Relaxed structures: I4/mmm SrO2(001) on P42/mnm SnO2(100)

4 cells of SrO2(001) on 3 of SnO2(100), with [110] along [010]; the film is strained by −3.8% and −4.9% in the plane and +2.8% along its normal. The learned potential PET-MAD placed the film on the substrate, for up to three pairs of terminations. DFT then relaxed up to 6 Å on each side of the interface, with the rest of the substrate held and the rest of the film rigid, and the same atoms of each slab alone.

The interface (96 O, 24 Sn and 24 Sr atoms), relaxed in r2SCAN+rVV10:
144
Lattice="0 4.7519 0 -9.6145 0 0 0 0 53.76" pbc="T T F"
O -6.41 1.725 7.035
O -3.206 1.725 7.035
O -0.001 1.725 7.035
Sn -8.013 2.321 8.069
Sn -4.808 2.321 8.069
Sn -1.603 2.321 8.069
O -6.41 3.425 8.928
O -3.205 3.425 8.928
O 0 3.425 8.928
O -8.013 0.973 9.586
O -4.809 0.973 9.586
O -1.604 0.973 9.586
Sn -6.411 0.005 10.471
Sn -3.206 0.005 10.471
Sn -0.001 0.005 10.471
O -8.013 3.822 11.379
O -4.809 3.822 11.379
O -1.604 3.822 11.379
O -6.41 1.451 11.93
O -3.205 1.451 11.93
O 0 1.451 11.93
Sn -8.012 2.376 12.843
Sn -4.807 2.376 12.843
Sn -1.602 2.376 12.843
O -6.41 3.3 13.767
O -3.205 3.3 13.767
O 0 3.3 13.767
O -8.012 0.923 14.296
O -4.807 0.923 14.296
O -1.602 0.923 14.296
Sn -6.41 0 15.219
Sn -3.205 0 15.219
Sn 0 0 15.219
O -8.012 3.828 16.143
O -4.807 3.828 16.143
O -1.602 3.828 16.143
O -6.41 1.452 16.672
O -3.205 1.452 16.672
O 0 1.452 16.672
Sn -8.012 2.376 17.595
Sn -4.807 2.376 17.595
Sn -1.602 2.376 17.595
O -6.41 3.3 18.518
O -3.205 3.3 18.518
O 0 3.3 18.518
O -8.012 0.923 19.047
O -4.807 0.923 19.047
O -1.602 0.923 19.047
Sn -6.41 0 19.971
Sn -3.205 0 19.971
Sn 0 0 19.971
O -8.016 3.824 20.891
O -4.807 3.824 20.883
O -1.598 3.824 20.892
O -6.411 1.433 21.449
O -3.201 1.434 21.449
O 0 1.444 21.444
Sn -8.017 2.377 22.349
Sn -4.806 2.389 22.336
Sn -1.597 2.376 22.351
O -6.419 3.359 23.213
O -3.193 3.357 23.218
O 0 3.341 23.271
O -8.027 1.049 23.909
O -1.587 1.045 23.912
O -4.804 1.084 23.894
Sn -6.408 4.715 24.709
Sn -3.204 4.709 24.717
Sn -9.612 4.672 24.797
O -4.809 4.021 25.679
O -7.969 4.085 25.809
O -1.637 4.087 25.82
O -7.131 1.602 27.995
O -2.316 1.602 27.997
O -9.529 3.986 28.123
O -4.726 3.993 28.162
Sr -2.306 3.977 28.648
Sr -7.142 3.976 28.657
Sr -9.531 1.612 28.975
Sr -4.723 1.613 28.963
O -7.121 1.598 29.503
O -2.325 1.6 29.505
O -9.538 3.99 29.621
O -4.716 3.987 29.658
O -9.528 1.609 31.5
O -4.724 1.609 31.501
O -7.133 3.984 31.492
O -2.311 3.984 31.492
Sr -7.124 1.608 32.239
Sr -2.321 1.608 32.235
Sr -9.53 3.985 32.234
Sr -4.722 3.985 32.215
O -9.53 1.608 32.99
O -4.722 1.608 32.99
O -7.126 3.984 32.99
O -2.319 3.984 32.99
O -7.127 1.608 34.896
O -2.32 1.608 34.896
O -9.53 3.984 34.896
O -4.723 3.984 34.896
Sr -9.53 1.609 35.651
Sr -4.722 1.609 35.651
Sr -7.126 3.985 35.651
Sr -2.319 3.985 35.651
O -7.126 1.608 36.404
O -2.319 1.608 36.404
O -9.53 3.984 36.404
O -4.722 3.984 36.404
O -9.53 1.608 38.31
O -4.723 1.608 38.31
O -7.127 3.984 38.31
O -2.32 3.984 38.31
Sr -7.126 1.609 39.064
Sr -2.319 1.609 39.064
Sr -9.53 3.985 39.064
Sr -4.722 3.985 39.064
O -9.53 1.608 39.818
O -4.722 1.608 39.818
O -7.126 3.984 39.818
O -2.319 3.984 39.818
O -7.127 1.608 41.724
O -2.32 1.608 41.724
O -9.53 3.984 41.724
O -4.723 3.984 41.724
Sr -9.53 1.61 42.465
Sr -4.723 1.61 42.465
Sr -7.127 3.986 42.465
Sr -2.32 3.986 42.465
O -7.128 1.611 43.222
O -2.321 1.611 43.222
O -9.532 3.987 43.222
O -4.725 3.987 43.222
O -9.53 1.601 45.145
O -4.723 1.601 45.145
O -7.126 3.977 45.145
O -2.319 3.977 45.145
Sr -7.125 1.603 45.863
Sr -2.318 1.603 45.863
Sr -9.529 3.979 45.863
Sr -4.721 3.979 45.863
O -9.529 1.6 46.659
O -4.722 1.6 46.659
O -7.125 3.976 46.659
O -2.318 3.976 46.659

The strained slab of I4/mmm SrO2(001) alone (48 O and 24 Sr atoms), relaxed in r2SCAN+rVV10:
72
Lattice="0 4.7519 0 -9.6145 0 0 0 0 32" pbc="T T F"
O -7.122 1.606 6.72
O -2.316 1.606 6.72
O -9.526 3.982 6.72
O -4.719 3.982 6.721
Sr -9.526 1.606 7.516
Sr -4.719 1.606 7.52
Sr -7.122 3.982 7.519
Sr -2.315 3.982 7.517
O -7.123 1.606 8.229
O -2.315 1.606 8.228
O -9.527 3.982 8.227
O -4.719 3.982 8.229
O -9.527 1.609 10.14
O -4.72 1.609 10.14
O -7.123 3.985 10.141
O -2.316 3.985 10.141
Sr -7.123 1.609 10.884
Sr -2.316 1.609 10.884
Sr -9.527 3.985 10.882
Sr -4.72 3.985 10.883
O -9.527 1.609 11.635
O -4.719 1.609 11.635
O -7.123 3.985 11.635
O -2.316 3.985 11.635
O -7.124 1.609 13.541
O -2.317 1.609 13.541
O -9.527 3.985 13.541
O -4.72 3.985 13.541
Sr -9.527 1.61 14.296
Sr -4.719 1.61 14.296
Sr -7.123 3.986 14.296
Sr -2.316 3.986 14.296
O -7.123 1.609 15.049
O -2.316 1.609 15.049
O -9.527 3.985 15.049
O -4.719 3.985 15.049
O -9.527 1.609 16.955
O -4.72 1.609 16.955
O -7.124 3.985 16.955
O -2.317 3.985 16.955
Sr -7.123 1.61 17.709
Sr -2.316 1.61 17.709
Sr -9.527 3.986 17.709
Sr -4.719 3.986 17.709
O -9.527 1.609 18.463
O -4.719 1.609 18.463
O -7.123 3.985 18.463
O -2.316 3.985 18.463
O -7.124 1.609 20.369
O -2.317 1.609 20.369
O -9.527 3.985 20.369
O -4.72 3.985 20.369
Sr -9.527 1.611 21.11
Sr -4.72 1.611 21.11
Sr -7.124 3.987 21.11
Sr -2.316 3.987 21.11
O -7.125 1.612 21.867
O -2.318 1.612 21.867
O -9.529 3.988 21.867
O -4.722 3.988 21.867
O -9.527 1.602 23.79
O -4.72 1.602 23.79
O -7.123 3.978 23.79
O -2.316 3.978 23.79
Sr -7.122 1.604 24.509
Sr -2.315 1.604 24.509
Sr -9.526 3.98 24.509
Sr -4.718 3.98 24.509
O -9.526 1.601 25.305
O -4.718 1.601 25.305
O -7.122 3.977 25.305
O -2.315 3.977 25.305
